Relaxed crystal structures

Y2RuGe2 (C2/m), relaxed in LDA:
{"group": "C2/m", "cell": {"a": 10.575, "b": 4.204, "c": 10.014, "beta": 118.5}, "sites": [["Y", "4i", 0.0026, 0, 0.1743], ["Y", "4i", 0.1843, 0, 0.6109], ["Ru", "4i", 0.2723, 0, 0.1278], ["Ge", "4i", 0.3547, 0, 0.9345], ["Ge", "4i", 0.4888, 0, 0.6246]]}
